Relaxed structures from a DFT study of Mo on Al's site in a stack of amorphous Al2O3 between Mo(110) electrodes with 6.2 more O per nm²

They can include metastable forms and reference structures, such as a clean host or a free molecule. Learned potentials proposed many of the starting structures, and made any amorphous part.

A periodic cell (Al65Mo81O113, net moment 3 μB), relaxed in r2SCAN:
259
Lattice="10.3305 0 0 -0.961 10.8722 0 -0.2995 -0.2662 28.168" pbc="T T T"
Mo 1.635 2.446 0.024
Mo 9.395 2.971 0.036
Mo 6.513 3.822 0.034
Mo 4.098 4.513 0.023
Mo 0.99 7.801 0.009
Mo 6.901 1.116 0.133
Mo 4.27 1.672 0.126
Mo 1.071 5.264 0.116
Mo 8.819 5.817 0.056
Mo 3.435 9.938 0.088
Mo 0.84 10.607 0.107
Mo 3.595 7.24 0.201
Mo -0.438 9.567 2.142
Mo 7.282 10.172 2.148
Mo 2.953 0.718 2.235
Mo 7.955 2.02 2.231
Mo 2.691 3.44 2.194
Mo 7.703 4.787 2.206
Mo 2.44 6.144 2.235
Mo -0.209 6.882 2.242
Mo 7.466 7.522 2.192
Mo 4.851 8.17 2.217
Mo 0.305 1.398 2.262
Mo 5.331 2.724 2.274
Mo 0.015 4.08 2.268
Mo 5.081 5.446 2.269
Mo 2.169 8.879 2.286
Mo 4.635 10.827 2.271
Mo 9.412 0.374 4.43
Mo 6.299 6.49 4.429
Mo 1.004 7.862 4.427
Mo 8.678 8.551 4.446
Mo 6.815 1.044 4.484
Mo 4.148 1.72 4.477
Mo 1.496 2.41 4.465
Mo 9.175 3.115 4.469
Mo 6.548 3.743 4.477
Mo 3.897 4.447 4.457
Mo 1.239 5.156 4.467
Mo 8.921 5.816 4.477
Mo 3.648 7.177 4.469
Mo 6.054 9.216 4.475
Mo 3.432 9.883 4.478
Mo 0.763 10.561 4.463
Mo 5.064 5.43 6.641
Mo 7.482 7.55 6.634
Mo -0.441 9.571 6.618
Mo 2.968 0.681 6.723
Mo 0.287 1.403 6.674
Mo 7.987 2.028 6.73
Mo 5.376 2.696 6.692
Mo 2.688 3.408 6.659
Mo 0.024 4.106 6.716
Mo 7.706 4.793 6.686
Mo 2.435 6.128 6.667
Mo -0.23 6.845 6.716
Mo 4.867 8.135 6.717
Mo 2.219 8.839 6.719
Mo 5.626 -0.051 6.799
Mo 7.248 10.236 6.76
Mo 3.944 4.284 8.849
Mo 8.822 5.948 8.771
Mo 6.152 6.232 8.804
Mo 0.978 7.966 8.808
Mo 9.651 0.44 8.885
Mo 4.188 1.646 8.859
Mo 1.556 2.361 8.892
Mo 9.205 3.305 8.907
Mo 6.631 3.606 8.925
Mo 1.331 5.128 8.857
Mo 8.79 8.704 8.894
Mo 0.874 10.537 8.884
Mo 6.053 8.843 8.96
Mo 3.539 9.713 8.973
Mo 3.571 7.121 9.067
Mo 6.846 1.09 9.151
O -0.314 4.988 10.138
O 7.458 7.458 10.062
O 2.603 1.119 10.2
O 2.301 3.862 10.237
O 1.723 6.677 10.242
O 7.036 10.393 10.178
O 5 0.371 10.266
O -0.067 2.161 10.281
O 4.572 5.728 10.26
O 4.528 8.518 10.541
O 6.508 4.26 10.953
Al 0.205 6.568 11.36
O 7.234 1.522 11.528
Al 3.681 0.397 11.589
Al 2.693 3.289 11.822
Al 5.265 5.202 11.838
Al 7.566 7.296 11.833
Al 8.116 0.036 11.916
O 3.973 2.103 12.1
Al -0.118 2.201 12.053
Al 7.292 3.151 12.059
O 8.892 6.239 12.143
O 0.411 8.237 12.099
O 9.838 0.483 12.272
O 5.893 6.834 12.321
O 7.989 8.958 12.328
Al 4.585 8.191 12.405
O 1.266 10.501 12.371
O 8.978 3.404 12.532
Al -0.43 9.828 12.479
O 3.648 4.632 12.625
O 3.666 9.961 12.631
O 0.863 5.532 12.684
O 3.045 7.346 12.717
Al 1.977 8.859 12.806
O 1.364 2.77 12.873
O 6.05 3.875 13.305
Al 9.539 4.945 13.355
Al 2.452 5.813 13.386
Al 4.66 2.719 13.586
O 6.544 10.571 13.617
Al 7.748 9.351 14.085
Al 4.748 10.5 14.094
O 5.012 8.621 14.179
O 5.57 1.416 14.275
O -0.837 9.645 14.29
O 8.119 5.374 14.421
O 1.722 8.674 14.527
Al 1.673 3.254 14.732
O 3.342 2.58 14.752
O 0.024 4.122 14.789
Al 6.738 4.347 14.931
O 2.212 5.124 15.012
O 7.388 7.952 15.039
O 7.925 3.047 15.449
O -0.196 6.985 15.42
Al 0.164 8.761 15.488
Al 8.4 6.613 15.591
Al 5.612 7.726 15.649
O 3.675 10.556 15.599
O 5.856 5.863 15.652
Al 2.852 9.056 15.823
Al 4.602 1.623 15.873
O 5.521 3.381 16.11
Al 0.79 5.62 16.115
O 0.866 2.332 16.174
Al 9.548 3.203 16.233
O 3.907 7.766 16.37
O 1.418 9.338 16.797
Al 7.055 2.655 16.967
O 6.418 9.203 16.996
O 9.269 9.155 16.995
O -0.463 4.741 17.146
O 3.347 1.665 17.206
Al 5.559 5.007 17.247
O 6.038 1.145 17.262
O 8.106 6.691 17.317
O 1.709 6.438 17.442
Al 1.661 1.783 17.638
O 8.709 2.143 17.604
Al 7.834 8.389 17.684
O 7.104 4.283 17.788
Al 3.563 6.75 17.796
O 3.864 4.87 17.921
Al 0.271 9.598 18.033
Al 5.811 10.501 18.015
O 5.435 6.691 18.11
Al 8.674 5.28 18.499
O 1.208 0.361 18.619
Mo 4.275 0.54 18.59
O 4.463 9.735 18.843
O 1.642 3.044 18.902
Al 1.137 6.832 19.09
Al 2.981 4.158 19.238
O 2.957 7.573 19.315
O 7.629 0.37 19.392
Al 8.485 2.005 19.361
O 0.331 8.548 19.412
O -0.52 6.375 19.512
O 7.602 8.245 19.48
Al 6.273 6.918 19.632
O 9.251 3.813 19.71
O 7.45 5.693 19.907
O 2.221 10.245 19.889
O 2.053 5.464 20.043
O 5.142 1.223 20.168
O 7.117 2.818 20.237
Al 0.448 3.102 20.199
O -0.327 1.47 20.32
Al 3.465 9.07 20.269
Al 9.2 7.908 20.387
Al 1.592 -0.125 20.454
O 3.839 3.489 20.631
O 4.945 6.679 20.781
Al 6.538 0.324 20.905
Al 7.725 4.34 20.947
Al 3.166 6.527 20.979
Al 5.487 2.783 21.092
O -0.774 9.827 21.267
O 4.763 9.641 21.368
O 2.622 8.061 21.724
Al 9.567 0.492 21.825
O 2.069 0.824 21.813
O 1.134 3.552 21.802
O 6.123 4.401 21.905
O 7.01 10.523 21.972
Al 2.928 3.768 22.195
O 9.081 7.549 22.186
O 6.161 1.555 22.26
O 8.884 4.72 22.286
O 8.978 2.124 22.444
O 3.473 5.457 22.413
Al 5.328 5.923 22.453
Al 5.952 9.191 22.571
O 6.292 7.478 22.744
Al -0.323 3.489 22.84
Al -0.957 9.161 23.134
Al 3.047 0.87 23.222
O 3.721 2.567 23.221
Al 7.477 1.977 23.278
Al 8.935 6.149 23.293
Al 2.229 8.517 23.372
O -0.057 0.126 23.469
O 2.861 10.148 23.703
O 0.529 8.55 23.889
O 7.176 3.331 24.348
O 0.055 5.769 24.278
O 7.966 8.986 24.342
O 5.431 9.247 24.276
O 0.173 3.01 24.42
O 5.166 5.888 24.35
O 7.646 6.138 24.482
O 7.464 0.88 24.638
O 2.53 7.281 24.628
Al 6.651 7.682 24.611
Al 0.513 1.243 24.753
O 2.246 1.309 24.764
O 2.586 4.31 24.883
Al 4.14 10.244 24.998
Al 6.478 4.803 25.077
Al 3.513 5.845 25.067
Al 3.568 2.668 25.172
Al 0.701 7.248 25.221
O 4.891 1.115 25.312
Al 7.538 10.486 25.271
Al 0.843 4.441 25.365
Al 6.336 2.145 25.491
O 5.151 3.556 25.711
O 9.939 0.397 26.004
O 1.192 5.96 26.467
O 6.614 7.743 26.489
O -0.367 8.069 26.469
O 4.119 9.403 26.534
O 7.024 4.998 26.837
O 4.071 5.88 26.784
O 0.353 3.481 26.863
O 6.759 10.418 26.925
O 7.303 2.318 26.97
O 2.991 2.643 26.97
Mo 8.387 7.936 27.905
Mo 5.882 6.366 27.997
Mo 5.684 8.936 28.004
Mo 9.378 0.27 28.089

A periodic cell (Al65Mo81O113, net moment 3 μB), relaxed in r2SCAN:
259
Lattice="10.3305 0 0 -0.961 10.8722 0 -0.2995 -0.2662 28.168" pbc="T T T"
Mo 4.287 1.642 0.032
Mo 9.41 2.97 0.034
Mo 4.1 4.496 0.047
Mo 8.837 5.76 0.042
Mo 1.02 7.771 0.009
Mo 6.823 0.98 0.058
Mo 6.563 3.786 0.103
Mo 1.073 5.235 0.081
Mo 3.669 7.227 0.089
Mo 0.815 10.598 0.099
Mo 3.389 9.92 0.2
Mo -0.428 9.551 2.138
Mo 7.297 10.158 2.148
Mo 2.923 0.725 2.235
Mo 0.295 1.383 2.242
Mo 7.967 1.999 2.221
Mo 2.693 3.416 2.171
Mo 7.713 4.762 2.196
Mo 2.454 6.12 2.199
Mo -0.194 6.862 2.213
Mo 7.483 7.495 2.192
Mo 4.865 8.129 2.218
Mo 2.199 8.857 2.24
Mo 5.327 2.686 2.258
Mo 0.028 4.064 2.255
Mo 5.084 5.442 2.27
Mo 4.644 10.822 2.257
Mo 9.413 0.364 4.421
Mo 4.145 1.713 4.448
Mo 9.167 3.095 4.445
Mo 3.893 4.44 4.439
Mo 1.244 5.141 4.438
Mo 6.306 6.468 4.419
Mo 3.644 7.177 4.448
Mo 1.001 7.846 4.413
Mo 8.682 8.528 4.429
Mo 0.763 10.546 4.435
Mo 6.815 1.03 4.466
Mo 1.488 2.404 4.455
Mo 6.543 3.734 4.462
Mo 8.923 5.799 4.456
Mo 6.053 9.205 4.465
Mo 3.424 9.873 4.458
Mo 2.681 3.403 6.636
Mo 5.062 5.432 6.618
Mo 2.437 6.118 6.645
Mo 7.481 7.537 6.624
Mo -0.439 9.559 6.595
Mo 2.955 0.682 6.699
Mo 0.276 1.383 6.662
Mo 7.983 2.025 6.71
Mo 5.363 2.707 6.657
Mo 0.018 4.096 6.699
Mo 7.706 4.772 6.662
Mo -0.217 6.826 6.679
Mo 4.869 8.138 6.702
Mo 2.227 8.847 6.69
Mo 7.261 10.217 6.741
Mo 5.62 -0.029 6.776
Mo 4.14 1.662 8.823
Mo 3.957 4.289 8.806
Mo 1.318 5.114 8.831
Mo 8.826 5.906 8.752
Mo 6.191 6.251 8.76
Mo 0.994 7.943 8.771
Mo 9.575 0.354 8.887
Mo 1.519 2.353 8.867
Mo 9.186 3.278 8.888
Mo 6.628 3.604 8.927
Mo 8.843 8.616 8.854
Mo 3.531 9.729 8.942
Mo 0.83 10.521 8.866
Mo 6.768 1.029 9.005
Mo 3.585 7.152 9.015
Mo 6.085 8.942 8.953
O -0.319 4.962 10.116
O 7.387 7.573 10.054
O 4.967 0.404 10.238
O 2.566 1.118 10.165
O 2.297 3.861 10.196
O 4.571 5.765 10.192
O 1.732 6.68 10.212
O 6.917 10.561 10.226
O -0.087 2.155 10.274
O 4.522 8.558 10.508
O 6.47 4.278 10.962
Al 0.178 6.661 11.299
Al 3.646 0.43 11.543
O 7.08 1.572 11.817
Al 2.672 3.36 11.8
Al 5.223 5.257 11.769
Al 7.527 7.381 11.813
Al 8.044 0.139 11.979
Al -0.139 2.266 12.04
O 3.92 2.136 12.071
Al 7.276 3.219 12.09
O 8.861 6.319 12.085
O 0.378 8.308 12.099
O 9.784 0.566 12.315
O 5.862 6.86 12.275
Al 4.549 8.216 12.332
O 7.948 9.055 12.309
O 1.227 10.576 12.361
O 8.974 3.488 12.506
O 3.614 4.728 12.546
Al -0.471 9.905 12.454
O 0.831 5.61 12.626
O 3.628 10.027 12.637
O 2.987 7.433 12.672
Al 1.938 8.94 12.801
O 1.344 2.862 12.865
O 6.021 3.863 13.349
Al 9.519 5.04 13.295
Al 2.42 5.896 13.314
Al 4.664 2.683 13.527
O 6.509 10.619 13.715
O 4.994 8.591 14.073
Al 7.749 9.419 14.071
Al 4.725 10.459 14.098
O -0.848 9.716 14.286
O 5.33 1.339 14.422
O 8.102 5.444 14.375
O 1.707 8.799 14.536
O 3.36 2.831 14.727
Al 1.649 3.422 14.674
O -0.009 4.279 14.769
Al 6.738 4.428 14.91
O 7.377 7.968 14.907
O 2.188 5.262 14.96
O 7.91 3.113 15.431
O -0.201 7.071 15.412
Al 8.398 6.7 15.53
Al 5.608 7.72 15.526
Al 0.126 8.848 15.513
O 5.871 5.912 15.64
O 3.993 10.224 15.816
Al 4.543 2.017 15.924
Al 2.803 8.936 15.88
O 0.87 2.52 16.098
Al 0.784 5.713 16.097
Al 9.534 3.317 16.203
O 5.539 3.507 16.164
O 3.902 7.651 16.325
O 6.311 9.113 16.828
O 1.388 9.303 16.852
Al 7.072 2.74 16.966
O 9.219 9.188 17.001
O 3.319 1.662 17.124
O 5.998 1.259 17.23
O -0.484 4.835 17.15
O 8.053 6.813 17.248
Al 5.113 10.302 17.212
Al 5.599 5.119 17.268
Al 1.632 1.884 17.529
O 1.72 6.475 17.454
O 8.667 2.23 17.619
O 7.174 4.416 17.732
Al 7.747 8.496 17.679
Al 3.573 6.76 17.827
O 3.905 4.903 17.944
Al 0.206 9.745 18.045
O 5.445 6.739 18.163
O 0.956 0.529 18.281
Al 8.643 5.505 18.38
Mo 4.294 0.77 18.665
O 4.41 9.905 18.765
O 1.782 3.054 18.888
Al 1.179 6.935 19.099
Al 3.023 4.235 19.29
O 2.966 7.707 19.285
Al 8.396 2.211 19.36
O -0.504 6.501 19.428
O 7.56 8.297 19.468
O 0.331 8.745 19.518
Al 6.292 6.954 19.678
O 7.548 5.757 19.91
O 2.17 10.483 19.877
O 7.019 3.102 20.049
O 9.503 3.446 19.967
O 2.117 5.575 20.046
O 8.24 0.664 20.148
O 5.371 1.228 20.182
Al 3.407 9.221 20.248
Al 0.741 2.756 20.28
Al 9.145 7.961 20.447
O 3.887 3.486 20.666
O 0.65 1.107 20.844
O 4.972 6.675 20.805
Al 0.629 10.449 20.797
Al 7.744 4.415 21.001
Al 3.198 6.604 21.035
Al 6.678 0.336 21.068
Al 5.565 2.833 21.073
O -0.978 9.647 21.351
O 4.738 9.684 21.377
Al 9.422 0.399 21.667
O 2.644 8.134 21.718
O 1.275 3.532 21.819
O 6.175 4.443 21.972
O 9.042 7.452 22.217
O 6.257 1.682 22.28
O 8.994 2.085 22.322
Al 2.995 3.769 22.259
O 8.937 4.696 22.297
O 6.92 10.419 22.278
O 3.504 5.468 22.428
O 1.469 10.405 22.356
Al 5.332 5.932 22.505
Al -0.268 3.42 22.715
Al 5.79 9.159 22.715
O 6.228 7.478 22.819
O 3.613 2.38 23.189
Al -1.03 9.133 23.181
Al 7.585 1.984 23.328
Al 8.944 6.098 23.338
Al 2.118 8.786 23.309
O -0.114 0.12 23.452
Al 3.131 0.655 23.47
O 0.462 8.544 23.939
O 3.063 10.127 24.148
O 0.187 2.99 24.338
O 0.042 5.783 24.332
O 5.146 5.805 24.374
O 7.352 3.281 24.461
O 7.621 6.068 24.479
O 8.014 8.897 24.451
O 5.501 9.131 24.497
O 7.426 0.827 24.633
O 2.517 7.355 24.559
Al 0.469 1.221 24.724
Al 6.699 7.626 24.683
O 2.536 4.359 24.761
O 2.232 1.284 24.869
Al 6.468 4.7 25.027
Al 3.471 5.919 25.024
Al 3.382 2.798 25.126
Al 0.738 7.271 25.208
Al 7.527 10.434 25.243
Al 0.79 4.446 25.324
O 5.098 3.262 25.379
Al 4.243 9.943 25.432
Al 6.387 2.019 25.551
O 9.888 0.411 25.995
O 5.276 0.701 26.194
O 1.276 5.968 26.46
O -0.329 8.057 26.506
O 6.664 7.646 26.561
O 4.098 5.768 26.733
O 0.373 3.458 26.803
O 6.944 4.896 26.797
O 4.044 8.804 26.767
O 2.997 2.698 26.93
O 6.753 10.324 26.909
O 7.33 2.285 27.034
Mo 8.405 7.906 27.925
Mo 5.912 6.244 28.007
Mo 9.359 0.26 28.071
Mo 5.777 8.844 28.081
Mo 1.353 2.162 28.155

A periodic cell (Al66Mo80O113), relaxed in r2SCAN:
259
Lattice="10.3305 0 0 -0.961 10.8722 0 -0.2995 -0.2662 28.168" pbc="T T T"
Mo 4.279 1.647 0.025
Mo 9.399 2.978 0.029
Mo 4.096 4.502 0.041
Mo 8.822 5.772 0.038
Mo 1.01 7.778 0.015
Mo 6.814 1.002 0.054
Mo 6.558 3.803 0.095
Mo 1.068 5.243 0.076
Mo 3.655 7.226 0.097
Mo 0.802 10.604 0.098
Mo 3.384 9.923 0.197
Mo -0.434 9.556 2.139
Mo 7.29 10.164 2.142
Mo 2.919 0.727 2.236
Mo 0.289 1.387 2.239
Mo 7.962 2.003 2.216
Mo 2.69 3.418 2.17
Mo 7.71 4.765 2.197
Mo 2.45 6.122 2.201
Mo -0.2 6.866 2.213
Mo 7.477 7.5 2.189
Mo 4.861 8.133 2.216
Mo 2.193 8.861 2.243
Mo 5.323 2.69 2.258
Mo 0.024 4.068 2.253
Mo 5.083 5.444 2.268
Mo 4.638 10.826 2.256
Mo 9.412 0.366 4.423
Mo 9.168 3.097 4.449
Mo 3.893 4.439 4.442
Mo 1.243 5.142 4.441
Mo 6.306 6.469 4.421
Mo 3.644 7.177 4.449
Mo 1.001 7.848 4.417
Mo 8.681 8.531 4.433
Mo 0.764 10.549 4.438
Mo 6.814 1.032 4.469
Mo 4.146 1.714 4.452
Mo 1.489 2.406 4.457
Mo 6.545 3.733 4.465
Mo 8.925 5.8 4.461
Mo 6.052 9.207 4.465
Mo 3.426 9.875 4.464
Mo 2.687 3.401 6.641
Mo 5.064 5.428 6.621
Mo 7.485 7.538 6.621
Mo -0.438 9.562 6.604
Mo 2.961 0.682 6.709
Mo 0.283 1.387 6.665
Mo 7.986 2.025 6.72
Mo 5.37 2.702 6.671
Mo 0.023 4.097 6.708
Mo 7.71 4.774 6.672
Mo 2.438 6.117 6.651
Mo -0.217 6.829 6.691
Mo 4.869 8.135 6.702
Mo 2.227 8.844 6.699
Mo 7.258 10.22 6.746
Mo 5.626 -0.037 6.784
Mo 4.16 1.651 8.837
Mo 3.952 4.28 8.823
Mo 1.33 5.112 8.841
Mo 8.823 5.923 8.76
Mo 6.175 6.24 8.766
Mo 0.995 7.952 8.785
Mo 9.616 0.395 8.887
Mo 1.539 2.359 8.888
Mo 9.201 3.287 8.903
Mo 6.638 3.603 8.936
Mo 8.845 8.651 8.865
Mo 6.084 8.898 8.947
Mo 0.859 10.533 8.879
Mo 3.588 7.135 9.027
Mo 3.542 9.721 8.955
Mo 6.808 1.048 9.061
O 7.432 7.512 10.045
O -0.31 4.977 10.126
O 2.594 1.137 10.199
O 2.309 3.86 10.227
O 4.574 5.743 10.217
O 1.738 6.676 10.218
O 6.966 10.491 10.2
O 4.986 0.389 10.252
O -0.065 2.168 10.296
O 4.536 8.538 10.517
O 6.494 4.252 10.985
Al 0.199 6.61 11.319
Al 3.672 0.413 11.569
O 7.158 1.547 11.689
Al 2.71 3.308 11.814
Al 5.243 5.222 11.786
Al 7.558 7.332 11.81
Al 8.088 0.097 11.941
Al -0.103 2.236 12.067
Al 7.295 3.18 12.107
O 8.889 6.277 12.113
O 0.405 8.265 12.102
O 3.953 2.099 12.153
O 9.82 0.526 12.298
O 5.888 6.83 12.28
Al 4.576 8.185 12.34
O 7.983 9.008 12.294
Al -0.444 9.861 12.446
O 1.251 10.535 12.358
O 8.998 3.444 12.542
O 3.648 4.673 12.589
O 0.859 5.568 12.65
O 3.647 9.993 12.639
O 3.019 7.392 12.685
Al 1.963 8.901 12.802
O 1.389 2.82 12.903
Al 9.553 4.994 13.329
Al 2.451 5.855 13.332
O 6.052 3.81 13.378
Al 4.666 2.659 13.634
O 6.532 10.591 13.659
Al 7.761 9.385 14.049
O 5.027 8.573 14.078
Al 4.75 10.438 14.083
O -0.837 9.684 14.276
O 5.413 1.312 14.43
O 8.136 5.416 14.395
O 1.718 8.767 14.535
Al 1.717 3.373 14.729
O 0.048 4.23 14.807
O 3.393 2.697 14.887
Al 6.782 4.386 14.929
O 7.395 7.952 14.922
O 2.24 5.217 14.978
O 7.989 3.1 15.438
O -0.18 7.041 15.416
Al 8.417 6.679 15.54
Al 5.618 7.69 15.534
Al 0.136 8.818 15.5
O 5.887 5.875 15.642
O 3.96 10.239 15.783
Al 2.802 8.928 15.888
Al 4.682 1.852 16.051
Al 0.81 5.679 16.097
O 0.989 2.511 16.185
O 5.582 3.456 16.187
Al 9.609 3.285 16.259
O 3.905 7.639 16.311
O 6.276 9.077 16.838
O 1.374 9.276 16.847
Al 7.149 2.704 16.95
O 9.203 9.181 16.992
O 6.182 1.198 17.104
O -0.451 4.833 17.171
Al 5.101 10.311 17.171
Al 5.618 5.073 17.268
O 8.06 6.799 17.253
O 1.738 6.457 17.449
O 3.555 1.488 17.451
Al 1.791 1.839 17.584
O 8.751 2.248 17.636
O 7.207 4.393 17.741
Al 7.732 8.483 17.664
Al 3.585 6.743 17.81
O 3.916 4.882 17.95
Al 0.185 9.736 18.027
O 5.448 6.717 18.152
O 1.008 0.518 18.291
Al 8.656 5.495 18.387
O 4.165 9.99 18.588
Al 4.234 0.639 18.886
O 1.838 3.03 18.92
Al 1.18 6.93 19.082
Al 3.027 4.258 19.307
O 2.954 7.71 19.264
Al 8.423 2.263 19.363
O -0.507 6.542 19.413
O 7.539 8.313 19.454
O 0.335 8.791 19.538
Al 6.282 6.96 19.668
O 7.553 5.785 19.912
O 2.156 10.582 19.892
O 5.327 1.368 19.977
O 9.532 3.499 19.956
O 2.1 5.589 20.047
O 8.202 0.697 20.099
O 7.052 3.145 20.071
Al 3.339 9.229 20.196
Al 0.749 2.784 20.282
Al 9.126 7.985 20.439
O 3.863 3.533 20.699
O 0.598 1.135 20.83
O 4.946 6.683 20.781
Al 0.579 10.476 20.769
Al 6.61 0.414 20.959
Al 5.54 2.887 21.002
Al 7.721 4.465 21.027
Al 3.178 6.627 21.033
O 4.72 9.728 21.239
O -1.038 9.677 21.335
Al 9.365 0.427 21.645
O 2.629 8.174 21.696
O 1.256 3.545 21.836
O 6.148 4.485 21.962
O 6.164 1.699 22.201
O 9.029 7.478 22.206
O 6.839 10.499 22.24
O 8.927 2.115 22.296
Al 2.97 3.802 22.296
O 8.927 4.73 22.298
O 1.412 10.425 22.341
O 3.477 5.51 22.437
Al 5.307 5.971 22.495
Al -0.309 3.427 22.702
Al 5.734 9.214 22.653
O 6.186 7.532 22.774
O 3.574 2.395 23.21
Al -1.061 9.167 23.17
Al 7.495 1.976 23.273
Al 8.93 6.133 23.336
Al 2.08 8.811 23.296
O -0.167 0.155 23.434
Al 3.067 0.675 23.466
O 0.428 8.571 23.936
O 3.025 10.156 24.124
O 0.139 3.019 24.331
O 0.013 5.816 24.343
O 7.287 3.291 24.407
O 5.124 5.859 24.366
O 7.582 6.101 24.444
O 7.97 8.93 24.426
O 5.453 9.168 24.446
O 2.487 7.383 24.547
O 7.354 0.845 24.605
Al 6.649 7.659 24.647
Al 0.415 1.251 24.715
O 2.509 4.378 24.741
O 2.175 1.3 24.871
Al 6.44 4.727 25.008
Al 3.442 5.946 25.019
Al 3.352 2.812 25.127
Al 0.717 7.3 25.21
Al 7.471 10.463 25.221
Al 0.762 4.467 25.317
O 5.063 3.308 25.383
Al 4.213 9.984 25.408
Al 6.35 2.054 25.539
O 9.823 0.447 25.977
O 5.226 0.742 26.174
O 1.265 5.985 26.454
O 6.641 7.668 26.537
O -0.332 8.092 26.514
O 4.077 5.782 26.725
O 4.038 8.846 26.744
O 0.364 3.469 26.796
O 6.936 4.912 26.777
O 2.979 2.705 26.928
O 6.712 10.343 26.893
O 7.314 2.3 27.015
Mo 8.387 7.915 27.917
Mo 5.9 6.261 27.989
Mo 9.344 0.262 28.058
Mo 5.76 8.855 28.068
Mo 1.339 2.167 28.151
